Trigonal CaCdAl4Ge2 from first principles

CaCdAl4Ge2 was modelled from CaAuAl4Ge2 (R-3m; itself a constructed crystal) by replacing Au by Cu, then replacing Cu by Cd.

Method
VASP relaxed the cell in r2SCAN, with PBE PAW potentials (Al, Ca_sv, Ge_d, Cd), a 500 eV cutoff, Gaussian smearing of 0.1 eV. A copy was also relaxed with the machine-learned potential PET-OMat-S and BEEF-vdW (VASP).

Computing times, on virtual CPUs of a shared Intel Xeon server
Method | k-points | One run
r2SCAN (VASP) | 11×11×11 | 3.2 min on 12 CPUs
BEEF-vdW (VASP) | 11×11×11 | 2.8 min on 4 CPUs
PET-OMat-S | n/a | under 1 s on 1 CPU
One run is the wall time to compute the 8-atom cell from scratch, at fixed geometry with those k-points, plus any analysis of its bands, orbitals and charges, which differs between methods.

BEEF-vdW is a GGA with nonlocal correlation for dispersion forces, fitted with surface chemistry in mind. The density of states is a broadened average over interpolated bands, and can be 20% or more from the value at the Fermi level itself.

Structure
The crystal is trigonal (R-3m). Its primitive cell in fractional coordinates:
a, b, c = 4.272, 4.272, 11.019 Å; α, β, γ = 101.18°, 90°, 120°
Al 0.804 0.608 0.412
Al 0.196 0.392 0.588
Al 0.585 0.1701 0.7551
Al 0.415 0.8299 0.2449
Ca 0 0 0
Ge 0.7238 0.4476 0.1715
Ge 0.2762 0.5524 0.8285
Cd 0.5 0 0.5

Properties
Property | Method and value
Formation energy (eV/atom) | r2SCAN gives −0.164, PET-OMat-S gives −0.110, BEEF-vdW gives −0.067
Volume per atom (Å³) | r2SCAN gives 21.21, PET-OMat-S gives 21.86, BEEF-vdW gives 22.10
Bulk modulus (GPa) | PET-OMat-S gives 49
Density of states at E_F (states/eV per atom) | r2SCAN gives 0.18, BEEF-vdW gives 0.23

It has no band gap in r2SCAN.

Stability
At 0 K, PET-OMat-S finds it unstable, with imaginary vibration in a supercell of 32 atoms (down to 35i cm⁻¹).